Relaxed structures from a DFT study of interstitial Ta in GaN (P63mc)

They can include metastable forms and reference structures, such as a clean host or a free molecule. Learned potentials proposed many of the starting structures, and made any amorphous part.

A periodic cell (Ga150N150Ta, charge +2, net moment 1 μB), relaxed in DD-r2SCAN (18.4% exact exchange):
301
Lattice="15.8551 0 0 -7.9275 13.7309 0 0 0 15.4707" pbc="T T T"
Ga 6.383 1.83 0.019
Ga 9.52 1.832 0.002
Ga 12.661 1.829 0.004
Ga -1.594 4.592 0.006
Ga 4.809 4.608 0.045
Ga 7.949 4.585 0.015
Ga 11.104 4.582 0.002
Ga 6.36 7.338 0.015
Ga 9.519 7.327 0
Ga -0.011 7.356 0.01
Ga 3.191 7.36 0.019
Ga -1.585 10.07 0.001
Ga 1.588 10.079 0.002
Ga 4.761 10.075 0.002
Ga 7.935 10.072 0.002
Ga -6.334 12.802 0.006
Ga -3.149 12.79 0.01
Ga 0.009 12.814 0.002
Ga 3.17 12.815 0
Ga 6.329 12.797 0.004
Ga -0.112 1.766 0.117
Ga 3.353 1.769 0.196
Ga 1.623 4.766 0.196
N 9.518 1.834 1.943
N 12.687 1.831 1.944
N -1.573 4.575 1.941
N 11.106 4.579 1.942
N -3.167 7.324 1.937
N 9.518 7.326 1.941
N -4.754 10.073 1.937
N -1.585 10.07 1.941
N 1.589 10.073 1.943
N 4.761 10.072 1.943
N 7.933 10.075 1.942
N -6.338 12.828 1.941
N 0.004 12.817 1.943
N 3.174 12.818 1.942
N 6.343 12.818 1.944
N -0.003 1.829 2.005
N 6.346 1.833 1.962
N 4.778 4.59 1.988
N 7.936 4.58 1.955
N 0.005 7.328 1.951
N 3.175 7.326 1.962
N 6.349 7.33 1.955
N -3.164 12.818 1.951
N 3.196 1.817 2.064
N 1.585 4.606 2.064
Ga 1.588 0.901 2.631
Ga 4.8 0.892 2.65
Ga 7.942 0.913 2.584
Ga 11.096 0.914 2.58
Ga 14.244 0.901 2.611
Ga -0.011 3.671 2.631
Ga 3.201 3.679 2.634
Ga 6.36 3.667 2.606
Ga 9.522 3.663 2.582
Ga 12.682 3.662 2.579
Ga -1.586 6.416 2.58
Ga 4.77 6.422 2.606
Ga 7.936 6.413 2.585
Ga 11.101 6.411 2.577
Ga 1.587 6.457 2.65
Ga -3.17 9.155 2.575
Ga 0.001 9.167 2.58
Ga 3.176 9.168 2.584
Ga 6.347 9.161 2.582
Ga 9.517 9.155 2.577
Ga -4.75 11.896 2.58
Ga -1.574 11.895 2.58
Ga 1.589 11.903 2.58
Ga 4.754 11.899 2.58
Ga 7.927 11.899 2.579
N 7.935 0.914 4.523
N 11.098 0.915 4.52
N 14.261 0.911 4.536
N 6.344 3.665 4.548
N 9.515 3.661 4.523
N 12.683 3.662 4.518
N -1.588 6.41 4.517
N 4.76 6.409 4.548
N 7.931 6.41 4.526
N 11.098 6.409 4.518
N -3.17 9.155 4.516
N 0.001 9.16 4.519
N 3.173 9.161 4.523
N 6.342 9.156 4.523
N 9.514 9.154 4.518
N -4.756 11.897 4.517
N -1.58 11.899 4.519
N 1.587 11.902 4.521
N 4.755 11.9 4.52
N 7.927 11.9 4.518
N 1.588 0.913 4.559
N 4.767 0.911 4.573
N -0.001 3.665 4.559
N 3.176 3.665 4.57
N 1.587 6.42 4.573
Ga -0.012 1.824 5.162
Ga 3.177 1.832 5.186
Ga 6.364 1.833 5.168
Ga 9.517 1.831 5.158
Ga 12.674 1.833 5.158
Ga -1.601 4.586 5.158
Ga 1.589 4.582 5.186
Ga 4.764 4.582 5.189
Ga 7.937 4.583 5.161
Ga 11.096 4.581 5.153
Ga -3.176 7.326 5.152
Ga -0.015 7.338 5.16
Ga 3.184 7.342 5.168
Ga 6.351 7.329 5.161
Ga 9.515 7.325 5.156
Ga -4.757 10.064 5.152
Ga -1.586 10.069 5.153
Ga 1.586 10.074 5.157
Ga 4.759 10.073 5.158
Ga 7.929 10.066 5.153
Ga -6.342 12.798 5.158
Ga -3.166 12.795 5.16
Ga 0.004 12.814 5.157
Ga 3.171 12.816 5.156
Ga 6.338 12.806 5.158
N -0.017 1.821 7.095
N 3.171 1.832 7.149
N 6.359 1.832 7.101
N 9.513 1.831 7.1
N 12.674 1.831 7.096
N -1.606 4.586 7.094
N 1.586 4.576 7.149
N 7.929 4.581 7.104
N 11.09 4.58 7.095
N -3.179 7.325 7.095
N -0.017 7.335 7.092
N 3.18 7.337 7.101
N 6.346 7.323 7.104
N 9.511 7.322 7.1
N -4.759 10.063 7.095
N -1.589 10.068 7.095
N 1.584 10.07 7.1
N 4.757 10.07 7.1
N 7.926 10.061 7.095
N -6.345 12.794 7.094
N -3.17 12.795 7.092
N 0 12.815 7.1
N 3.169 12.815 7.099
N 6.337 12.807 7.096
N 4.748 4.572 7.152
Ga 1.559 0.889 7.697
Ga 4.79 0.89 7.695
Ga 7.938 0.91 7.738
Ga 11.093 0.912 7.733
Ga 14.247 0.903 7.72
Ga -0.036 3.653 7.697
Ga 6.36 3.655 7.73
Ga 9.513 3.66 7.732
Ga 12.666 3.66 7.724
Ga -1.596 6.417 7.726
Ga 1.58 6.449 7.695
Ga 4.759 6.427 7.73
Ga 7.93 6.409 7.738
Ga 11.094 6.408 7.731
Ga -3.173 9.153 7.729
Ga -0.004 9.164 7.731
Ga 3.171 9.166 7.738
Ga 6.34 9.155 7.732
Ga 9.511 9.15 7.731
Ga -4.754 11.886 7.726
Ga -1.579 11.892 7.731
Ga 1.585 11.9 7.732
Ga 4.75 11.897 7.733
Ga 7.916 11.886 7.724
Ga 3.168 3.66 7.765
N 1.543 0.871 9.635
N 4.811 0.872 9.622
N -0.06 3.647 9.635
N 1.575 6.477 9.622
N 7.933 0.911 9.682
N 11.09 0.911 9.677
N 14.242 0.9 9.661
N 6.359 3.651 9.676
N 9.509 3.657 9.677
N 12.656 3.654 9.666
N -1.592 6.417 9.671
N 4.755 6.429 9.676
N 7.922 6.405 9.685
N 11.093 6.406 9.677
N -3.173 9.153 9.674
N -0.004 9.168 9.673
N 3.17 9.161 9.682
N 6.336 9.153 9.677
N 9.509 9.151 9.677
N -4.752 11.89 9.671
N -1.576 11.89 9.673
N 1.585 11.9 9.676
N 4.748 11.896 9.677
N 7.907 11.88 9.666
N 3.149 3.649 9.872
Ga 3.188 1.68 10.16
Ga 1.463 4.667 10.16
Ga -0.033 1.812 10.25
Ga 6.353 1.819 10.31
Ga 9.513 1.829 10.312
Ga 12.668 1.826 10.304
Ga -1.639 4.589 10.273
Ga 4.839 4.625 10.266
Ga 7.943 4.578 10.318
Ga 11.083 4.578 10.309
Ga -3.183 7.328 10.308
Ga 3.166 7.339 10.31
Ga 6.35 7.337 10.318
Ga 9.511 7.322 10.312
Ga -0.018 7.352 10.303
Ga -4.759 10.057 10.308
Ga -1.589 10.068 10.309
Ga 1.582 10.075 10.31
Ga 4.754 10.071 10.312
Ga 7.921 10.056 10.309
Ga -6.359 12.764 10.273
Ga -3.156 12.786 10.303
Ga 0.003 12.81 10.31
Ga 3.166 12.813 10.309
Ga 6.329 12.804 10.304
N 3.201 1.596 12.071
N 1.397 4.721 12.071
N -0.038 1.809 12.205
N -1.669 4.602 12.227
N -6.363 12.731 12.227
N 6.338 1.829 12.261
N 9.509 1.831 12.258
N 12.671 1.83 12.254
Ta 3.128 3.637 12.317
N 4.848 4.63 12.267
N 7.937 4.576 12.263
N 11.081 4.58 12.255
N -3.184 7.328 12.253
N 3.167 7.321 12.261
N 6.346 7.332 12.263
N 9.508 7.321 12.257
N -0.026 7.356 12.252
N -4.759 10.056 12.253
N -1.591 10.067 12.253
N 1.584 10.072 12.257
N 4.754 10.066 12.258
N 7.921 10.053 12.255
N -3.155 12.777 12.252
N 0.001 12.813 12.257
N 3.168 12.814 12.255
N 6.334 12.805 12.254
Ga 1.566 0.806 12.736
Ga -0.105 3.7 12.736
Ga 4.786 0.859 12.883
Ga 7.935 0.907 12.89
Ga 11.088 0.909 12.887
Ga 14.241 0.899 12.874
Ga 6.39 3.648 12.925
Ga 9.514 3.659 12.896
Ga 12.642 3.655 12.888
Ga -1.603 6.43 12.881
Ga 7.929 6.409 12.896
Ga 11.091 6.409 12.888
Ga 1.551 6.462 12.883
Ga 4.769 6.457 12.925
Ga 9.51 9.147 12.888
Ga -3.173 9.153 12.888
Ga -0.008 9.175 12.891
Ga 3.167 9.165 12.89
Ga 6.34 9.157 12.896
Ga -4.746 11.875 12.881
Ga -1.571 11.884 12.891
Ga 1.587 11.901 12.89
Ga 4.745 11.895 12.887
Ga 7.901 11.867 12.888
Ga 1.733 2.832 14.129
N 4.798 0.897 14.837
N 7.94 0.914 14.836
N 11.097 0.914 14.832
N 14.247 0.903 14.83
N 9.523 3.662 14.84
N 12.702 3.659 14.834
N -1.572 6.404 14.831
N 7.931 6.41 14.841
N 11.104 6.408 14.833
N 1.59 6.453 14.837
N -3.168 9.156 14.833
N 0.002 9.166 14.836
N 3.175 9.166 14.836
N 6.347 9.163 14.84
N 9.516 9.159 14.833
N -4.753 11.914 14.831
N -1.574 11.896 14.836
N 1.589 11.903 14.833
N 4.754 11.9 14.832
N 7.934 11.918 14.834
N 1.606 0.981 14.853
N 0.067 3.647 14.853
N 6.357 3.662 14.858
N 4.764 6.421 14.858
N 3.195 3.676 15.061
Ga -3.172 7.326 15.467
Ga -4.755 10.067 15.467

A periodic cell (Ga150N150Ta, charge +3), relaxed in r2SCAN:
301
Lattice="15.919 0 0 -7.9595 13.7863 0 0 0 15.5531" pbc="T T T"
Ga 6.419 1.839 0.021
Ga 9.554 1.84 0.005
Ga 12.691 1.836 0.011
Ga -1.636 4.624 0.026
Ga 4.84 4.634 0.028
Ga 7.984 4.606 0.016
Ga 11.139 4.603 0.006
Ga -3.192 7.36 0.002
Ga -0.022 7.393 0.015
Ga 3.209 7.398 0.021
Ga 6.388 7.37 0.016
Ga 9.556 7.356 0.003
Ga -4.775 10.101 0.002
Ga -1.593 10.111 0.004
Ga 1.592 10.12 0.004
Ga 4.778 10.113 0.005
Ga 7.963 10.104 0.006
Ga -6.366 12.816 0.026
Ga -3.161 12.83 0.015
Ga 6.343 12.832 0.011
Ga 0.008 12.864 0.004
Ga 3.177 12.865 0.003
Ga -0.181 1.734 0.172
Ga 3.37 1.759 0.153
Ga 1.616 4.798 0.153
N -3.181 7.354 1.949
N -4.775 10.113 1.949
N -0.013 1.832 2.039
N 3.205 1.842 2.024
N 6.371 1.84 1.966
N 9.553 1.842 1.953
N 12.735 1.838 1.958
N -1.585 4.595 1.96
N 1.604 4.613 2.024
N 4.785 4.602 1.97
N 7.965 4.599 1.962
N 11.148 4.597 1.953
N 0.004 7.354 1.96
N 3.186 7.356 1.966
N 6.373 7.357 1.962
N 9.554 7.355 1.952
N -1.592 10.111 1.951
N 1.593 10.112 1.953
N 4.779 10.111 1.953
N 7.962 10.115 1.953
N -6.365 12.875 1.96
N -3.181 12.871 1.96
N 0.001 12.869 1.953
N 3.184 12.869 1.952
N 6.367 12.868 1.958
Ga 1.599 0.903 2.639
Ga 7.972 0.916 2.601
Ga 11.135 0.916 2.599
Ga 14.285 0.896 2.649
Ga -0.011 3.692 2.639
Ga 3.214 3.695 2.647
Ga 6.384 3.681 2.613
Ga 9.556 3.677 2.6
Ga 12.727 3.676 2.604
Ga -1.596 6.445 2.603
Ga 4.787 6.447 2.613
Ga 7.967 6.439 2.602
Ga 11.143 6.437 2.595
Ga -3.183 9.192 2.594
Ga 0 9.204 2.598
Ga 3.186 9.205 2.601
Ga 6.37 9.196 2.6
Ga 9.553 9.191 2.595
Ga -4.769 11.94 2.603
Ga -1.581 11.943 2.598
Ga 1.593 11.95 2.596
Ga 4.768 11.944 2.599
Ga 7.954 11.943 2.604
Ga 4.817 0.9 2.651
Ga 1.595 6.48 2.651
N 7.963 0.919 4.547
N 11.141 0.918 4.546
N 9.551 3.676 4.548
N 12.734 3.676 4.548
N -1.594 6.436 4.546
N 7.961 6.435 4.55
N 11.142 6.435 4.543
N -3.184 9.192 4.541
N 0.001 9.195 4.544
N 3.184 9.195 4.547
N 6.367 9.192 4.548
N 9.551 9.191 4.543
N -4.775 11.947 4.546
N -1.589 11.948 4.544
N 1.592 11.949 4.545
N 4.773 11.948 4.546
N 7.958 11.948 4.548
N 1.598 0.92 4.574
N 4.781 0.918 4.583
N 14.317 0.914 4.574
N 0.003 3.682 4.574
N 3.187 3.679 4.584
N 6.367 3.68 4.561
N 1.593 6.441 4.583
N 4.778 6.433 4.561
Ga -0.009 1.834 5.192
Ga 3.19 1.839 5.213
Ga 6.385 1.842 5.194
Ga 9.553 1.84 5.188
Ga 12.72 1.841 5.194
Ga -1.606 4.604 5.189
Ga 1.595 4.602 5.213
Ga 4.786 4.602 5.21
Ga 7.966 4.601 5.19
Ga 11.138 4.6 5.184
Ga -3.191 7.357 5.183
Ga -0.012 7.366 5.188
Ga 3.195 7.368 5.194
Ga 6.375 7.357 5.19
Ga 9.552 7.354 5.186
Ga -4.777 10.103 5.183
Ga -1.594 10.11 5.183
Ga 1.592 10.115 5.186
Ga 4.777 10.112 5.188
Ga 7.96 10.105 5.184
Ga -6.368 12.852 5.189
Ga -3.179 12.851 5.188
Ga 0.003 12.866 5.186
Ga 3.181 12.867 5.187
Ga 6.361 12.854 5.194
N -0.011 1.833 7.14
N 6.379 1.842 7.141
N 9.551 1.839 7.138
N 12.725 1.839 7.139
N -1.606 4.602 7.137
N 7.959 4.598 7.142
N 11.136 4.599 7.134
N -3.191 7.355 7.133
N -0.012 7.362 7.132
N 3.192 7.362 7.141
N 6.369 7.352 7.142
N 9.549 7.352 7.137
N -4.778 10.104 7.133
N -1.595 10.109 7.133
N 1.591 10.111 7.137
N 4.776 10.11 7.138
N 7.958 10.103 7.134
N -6.37 12.853 7.137
N -3.182 12.854 7.132
N 0 12.867 7.137
N 3.182 12.867 7.137
N 6.363 12.859 7.139
N 3.185 1.84 7.182
N 1.593 4.597 7.182
N 4.772 4.595 7.176
Ga 1.572 0.897 7.746
Ga 4.806 0.898 7.744
Ga -0.029 3.672 7.746
Ga 1.588 6.473 7.744
Ga 7.969 0.914 7.776
Ga 11.136 0.915 7.776
Ga 14.305 0.907 7.761
Ga 3.189 3.68 7.788
Ga 6.383 3.674 7.776
Ga 9.55 3.676 7.773
Ga 12.717 3.676 7.766
Ga -1.602 6.445 7.765
Ga 4.78 6.449 7.776
Ga 7.962 6.436 7.777
Ga 11.138 6.435 7.773
Ga -3.186 9.191 7.77
Ga -0.003 9.202 7.771
Ga 3.184 9.203 7.776
Ga 6.366 9.192 7.773
Ga 9.55 9.187 7.773
Ga -4.772 11.935 7.765
Ga -1.585 11.941 7.771
Ga 1.592 11.949 7.774
Ga 4.768 11.945 7.776
Ga 7.949 11.934 7.766
N 1.567 0.888 9.709
N 4.818 0.887 9.695
N 7.964 0.916 9.731
N 11.136 0.916 9.729
N 14.303 0.906 9.713
N -0.04 3.672 9.709
N 6.377 3.671 9.737
N 9.547 3.673 9.727
N 12.713 3.671 9.719
N -1.599 6.445 9.72
N 4.775 6.446 9.737
N 7.956 6.432 9.733
N 11.139 6.433 9.728
N 1.584 6.487 9.695
N -3.185 9.191 9.725
N -0.003 9.203 9.724
N 3.183 9.198 9.731
N 6.362 9.19 9.727
N 9.548 9.189 9.728
N -4.77 11.938 9.72
N -1.584 11.941 9.724
N 1.591 11.949 9.727
N 4.768 11.945 9.729
N 7.943 11.933 9.719
N 3.176 3.673 9.876
Ga 3.204 1.737 10.208
Ga 1.513 4.665 10.208
Ga -0.033 1.82 10.3
Ga -1.644 4.615 10.321
Ga 4.841 4.634 10.344
Ga -6.378 12.814 10.321
Ga 6.386 1.831 10.363
Ga 9.552 1.838 10.365
Ga 12.718 1.835 10.358
Ga 7.975 4.6 10.37
Ga 11.129 4.599 10.363
Ga -3.197 7.359 10.361
Ga -0.02 7.38 10.353
Ga 3.186 7.373 10.363
Ga 6.378 7.365 10.37
Ga 9.55 7.353 10.366
Ga -4.777 10.097 10.361
Ga -1.596 10.109 10.361
Ga 1.59 10.117 10.364
Ga 4.775 10.112 10.365
Ga 7.954 10.097 10.363
Ga -3.171 12.838 10.353
Ga 0.004 12.863 10.364
Ga 3.179 12.866 10.364
Ga 6.356 12.855 10.358
N 3.226 1.694 12.189
N 1.487 4.706 12.189
N -0.042 1.815 12.271
N 6.373 1.842 12.323
N 9.55 1.842 12.32
N 12.723 1.84 12.318
N -1.667 4.628 12.29
N 7.965 4.599 12.324
N 11.128 4.6 12.318
N -3.195 7.358 12.317
N -0.022 7.376 12.313
N 3.189 7.357 12.323
N 6.372 7.358 12.324
N 9.548 7.352 12.32
N -4.778 10.099 12.317
N -1.598 10.107 12.315
N 1.59 10.112 12.319
N 4.777 10.108 12.32
N 7.955 10.096 12.318
N -6.378 12.788 12.29
N -3.175 12.838 12.313
N 0 12.866 12.319
N 3.181 12.867 12.319
N 6.362 12.857 12.318
N 4.816 4.62 12.367
Ta 3.08 3.617 12.569
Ga 1.553 0.797 12.799
Ga -0.126 3.705 12.799
Ga 14.284 0.895 12.945
Ga 4.848 0.853 12.954
Ga 7.977 0.911 12.959
Ga 11.131 0.913 12.957
Ga 6.419 3.668 12.992
Ga 9.552 3.675 12.963
Ga 12.69 3.671 12.959
Ga 7.964 6.437 12.966
Ga 11.135 6.437 12.959
Ga -1.613 6.463 12.957
Ga 1.57 6.53 12.954
Ga 4.794 6.484 12.992
Ga -3.187 9.19 12.957
Ga -0.008 9.215 12.958
Ga 3.185 9.212 12.959
Ga 6.366 9.193 12.963
Ga 9.549 9.184 12.959
Ga -4.762 11.917 12.957
Ga -1.576 11.931 12.958
Ga 1.593 11.95 12.959
Ga 4.763 11.942 12.957
Ga 7.932 11.913 12.959
Ga 1.585 2.754 14.283
N 1.591 0.944 14.949
N 4.828 0.892 14.905
N 7.972 0.915 14.911
N 11.133 0.915 14.909
N 14.278 0.892 14.908
N 0.02 3.664 14.949
N 3.24 3.71 14.889
N 6.387 3.675 14.932
N 9.559 3.676 14.916
N 12.743 3.672 14.913
N -1.583 6.432 14.911
N 7.963 6.437 14.918
N 11.147 6.434 14.911
N 1.594 6.494 14.905
N 4.783 6.452 14.932
N -3.181 9.193 14.91
N -0.001 9.203 14.911
N 3.185 9.205 14.911
N 6.37 9.199 14.916
N 9.553 9.195 14.911
N -1.582 11.943 14.911
N 1.592 11.949 14.91
N 4.766 11.943 14.909
N -4.773 11.958 14.911
N 7.959 11.959 14.913

A periodic cell (Ga150N150Ta, charge +2, net moment 1 μB), relaxed in r2SCAN:
301
Lattice="15.919 0 0 -7.9595 13.7863 0 0 0 15.5531" pbc="T T T"
Ga 6.409 1.838 0.021
Ga 9.559 1.84 0.004
Ga 12.713 1.837 0.005
Ga -1.602 4.611 0.009
Ga 4.831 4.628 0.047
Ga 7.982 4.604 0.017
Ga 11.149 4.601 0.003
Ga -0.012 7.385 0.011
Ga 3.204 7.389 0.021
Ga 6.386 7.368 0.017
Ga 9.558 7.357 0.001
Ga -1.591 10.111 0.003
Ga 1.595 10.12 0.003
Ga 4.78 10.116 0.004
Ga 7.967 10.112 0.003
Ga -3.162 12.841 0.011
Ga 6.355 12.849 0.005
Ga -6.359 12.851 0.009
Ga 0.009 12.865 0.003
Ga 3.183 12.867 0.002
Ga -0.11 1.775 0.116
Ga 3.364 1.776 0.197
Ga 1.628 4.784 0.197
N -3.18 7.354 1.947
N -4.773 10.114 1.947
N -0.003 1.837 2.014
N 6.372 1.84 1.972
N 9.556 1.841 1.953
N 12.737 1.839 1.953
N -1.581 4.594 1.952
N 4.798 4.609 1.998
N 7.969 4.599 1.964
N 11.15 4.598 1.951
N 0.005 7.358 1.961
N 3.188 7.356 1.972
N 6.375 7.359 1.964
N 9.556 7.356 1.951
N -1.591 10.111 1.951
N 1.595 10.113 1.953
N 4.781 10.113 1.953
N 7.965 10.115 1.951
N -6.364 12.878 1.952
N -3.177 12.87 1.961
N 0.004 12.869 1.953
N 3.187 12.869 1.952
N 6.369 12.869 1.953
N 3.208 1.824 2.074
N 1.592 4.624 2.074
Ga 1.594 0.904 2.644
Ga 7.974 0.917 2.599
Ga 11.141 0.918 2.595
Ga 14.302 0.905 2.625
Ga -0.012 3.686 2.644
Ga 3.214 3.694 2.647
Ga 6.386 3.681 2.622
Ga 9.56 3.677 2.597
Ga 12.733 3.677 2.594
Ga -1.593 6.442 2.595
Ga 4.789 6.448 2.622
Ga 7.968 6.439 2.6
Ga 11.146 6.437 2.592
Ga -3.182 9.192 2.59
Ga 0.001 9.204 2.595
Ga 3.189 9.205 2.599
Ga 6.372 9.198 2.597
Ga 9.555 9.192 2.592
Ga -4.769 11.944 2.595
Ga -1.581 11.943 2.595
Ga 4.773 11.947 2.595
Ga 7.958 11.946 2.594
Ga 1.596 11.951 2.595
Ga 4.819 0.896 2.664
Ga 1.593 6.483 2.664
N 7.967 0.917 4.546
N 11.142 0.918 4.543
N 9.553 3.676 4.546
N 12.734 3.677 4.541
N -1.594 6.437 4.541
N 7.962 6.436 4.549
N 11.143 6.435 4.542
N -3.183 9.192 4.54
N 0.001 9.197 4.542
N 3.186 9.198 4.546
N 6.368 9.193 4.546
N 9.552 9.191 4.542
N -4.775 11.945 4.541
N -1.586 11.947 4.542
N 1.594 11.949 4.545
N 4.774 11.948 4.543
N 7.959 11.947 4.541
N 1.594 0.917 4.581
N 4.787 0.914 4.596
N 14.318 0.914 4.559
N -0.001 3.68 4.581
N 3.189 3.68 4.592
N 6.37 3.68 4.571
N 1.593 6.446 4.596
N 4.779 6.435 4.571
Ga -0.013 1.831 5.189
Ga 3.189 1.839 5.213
Ga 6.39 1.84 5.196
Ga 9.555 1.839 5.186
Ga 12.725 1.84 5.186
Ga -1.608 4.605 5.186
Ga 1.595 4.6 5.213
Ga 4.783 4.6 5.216
Ga 7.969 4.601 5.19
Ga 11.141 4.599 5.181
Ga -3.189 7.356 5.181
Ga -0.016 7.368 5.188
Ga 3.196 7.372 5.196
Ga 6.377 7.359 5.19
Ga 9.554 7.354 5.185
Ga -4.776 10.104 5.181
Ga -1.593 10.11 5.182
Ga 1.593 10.115 5.186
Ga 4.778 10.113 5.186
Ga 7.961 10.106 5.181
Ga -6.368 12.85 5.186
Ga -3.179 12.847 5.188
Ga 0.004 12.866 5.186
Ga 3.183 12.867 5.185
Ga 6.364 12.858 5.186
N -0.017 1.829 7.13
N 6.384 1.84 7.137
N 9.551 1.839 7.138
N 12.725 1.839 7.133
N -1.612 4.604 7.13
N 7.961 4.599 7.141
N 11.135 4.598 7.132
N -3.191 7.354 7.132
N -0.017 7.364 7.129
N 3.193 7.367 7.137
N 6.371 7.353 7.141
N 9.549 7.352 7.137
N -4.778 10.103 7.132
N -1.596 10.108 7.132
N 1.591 10.111 7.137
N 4.776 10.11 7.138
N 7.958 10.102 7.132
N -6.37 12.845 7.13
N -3.183 12.847 7.129
N 0 12.866 7.137
N 3.182 12.867 7.136
N 6.362 12.858 7.133
N 3.183 1.839 7.184
N 1.592 4.595 7.184
N 4.768 4.591 7.188
Ga 1.565 0.892 7.737
Ga 4.809 0.894 7.736
Ga -0.037 3.667 7.737
Ga 1.586 6.475 7.736
Ga 7.97 0.913 7.78
Ga 11.137 0.916 7.775
Ga 14.304 0.906 7.761
Ga 3.18 3.675 7.803
Ga 6.386 3.67 7.772
Ga 9.551 3.675 7.775
Ga 12.717 3.674 7.765
Ga -1.603 6.443 7.768
Ga 7.962 6.435 7.78
Ga 11.139 6.434 7.773
Ga 4.779 6.453 7.772
Ga -3.186 9.19 7.771
Ga -0.004 9.201 7.773
Ga 3.183 9.203 7.78
Ga 6.366 9.192 7.775
Ga 9.549 9.187 7.773
Ga -4.773 11.934 7.768
Ga -1.586 11.94 7.773
Ga 1.592 11.948 7.775
Ga 4.769 11.945 7.775
Ga 7.948 11.934 7.765
N 1.548 0.874 9.683
N 4.832 0.876 9.672
N 7.965 0.915 9.733
N 11.135 0.914 9.728
N 14.299 0.903 9.71
N -0.062 3.661 9.683
N 6.386 3.665 9.726
N 9.547 3.672 9.728
N 12.707 3.669 9.717
N -1.599 6.442 9.722
N 7.954 6.431 9.736
N 11.138 6.432 9.728
N 1.582 6.504 9.672
N 4.775 6.456 9.726
N -3.186 9.19 9.725
N -0.005 9.205 9.724
N 3.182 9.198 9.733
N 6.361 9.19 9.728
N 9.547 9.187 9.728
N -4.772 11.938 9.722
N -1.582 11.938 9.724
N 1.591 11.948 9.727
N 4.767 11.944 9.728
N 7.938 11.928 9.717
N 3.161 3.663 9.925
Ga 3.2 1.685 10.214
Ga 1.467 4.687 10.214
Ga -0.034 1.819 10.305
Ga -1.646 4.607 10.328
Ga 4.859 4.644 10.318
Ga -6.385 12.815 10.328
Ga 6.379 1.826 10.366
Ga 9.551 1.836 10.369
Ga 12.719 1.833 10.36
Ga 7.975 4.597 10.374
Ga 11.128 4.597 10.365
Ga -3.196 7.357 10.364
Ga -0.019 7.381 10.359
Ga 3.179 7.369 10.366
Ga 6.376 7.366 10.374
Ga 9.549 7.352 10.368
Ga -4.778 10.098 10.364
Ga -1.596 10.108 10.365
Ga 1.589 10.116 10.366
Ga 4.773 10.112 10.369
Ga 7.953 10.097 10.365
Ga -3.169 12.837 10.359
Ga 0.003 12.862 10.366
Ga 3.179 12.865 10.365
Ga 6.355 12.856 10.36
N 3.214 1.609 12.135
N 1.408 4.737 12.135
N -0.04 1.816 12.266
N 6.363 1.836 12.325
N 9.547 1.838 12.323
N 12.721 1.837 12.318
N -1.675 4.62 12.291
N 4.868 4.649 12.331
N 7.969 4.595 12.327
N 11.126 4.598 12.319
N -3.196 7.357 12.318
N -0.025 7.385 12.316
N 3.179 7.35 12.325
N 6.371 7.361 12.327
N 9.546 7.35 12.322
N -4.778 10.097 12.318
N -1.597 10.107 12.318
N 1.59 10.112 12.321
N 4.773 10.107 12.323
N 7.953 10.094 12.319
N -6.388 12.783 12.291
N -3.169 12.83 12.316
N 0.001 12.865 12.321
N 3.181 12.866 12.319
N 6.359 12.856 12.318
Ta 3.148 3.656 12.368
Ga 1.57 0.809 12.808
Ga -0.106 3.713 12.808
Ga 14.298 0.903 12.944
Ga 4.804 0.865 12.953
Ga 7.967 0.911 12.96
Ga 11.133 0.913 12.957
Ga 6.417 3.662 12.995
Ga 9.553 3.673 12.966
Ga 12.693 3.67 12.958
Ga 7.961 6.435 12.967
Ga 11.136 6.435 12.958
Ga -1.609 6.456 12.951
Ga 1.559 6.486 12.953
Ga 4.787 6.484 12.995
Ga -3.186 9.19 12.958
Ga -0.008 9.211 12.961
Ga 3.18 9.202 12.96
Ga 6.365 9.194 12.966
Ga 9.549 9.184 12.958
Ga -4.765 11.923 12.951
Ga -1.578 11.932 12.961
Ga 1.593 11.949 12.96
Ga 4.764 11.943 12.957
Ga 7.932 11.916 12.958
Ga 1.748 2.848 14.193
N 4.817 0.901 14.914
N 7.972 0.917 14.914
N 11.142 0.918 14.91
N 14.305 0.907 14.908
N 1.613 0.982 14.932
N 0.065 3.664 14.932
N 6.383 3.677 14.936
N 9.562 3.677 14.918
N 12.752 3.674 14.912
N -1.579 6.431 14.909
N 4.784 6.448 14.936
N 7.964 6.436 14.92
N 11.148 6.434 14.911
N 1.597 6.479 14.914
N -3.181 9.193 14.911
N 0.002 9.203 14.914
N 3.188 9.203 14.914
N 6.373 9.2 14.918
N 9.554 9.195 14.911
N -1.581 11.944 14.914
N 4.773 11.948 14.91
N -4.772 11.961 14.909
N 1.596 11.951 14.912
N 7.966 11.965 14.912
N 3.211 3.693 15.142
Ga -3.186 7.356 15.551
Ga -4.774 10.107 15.551
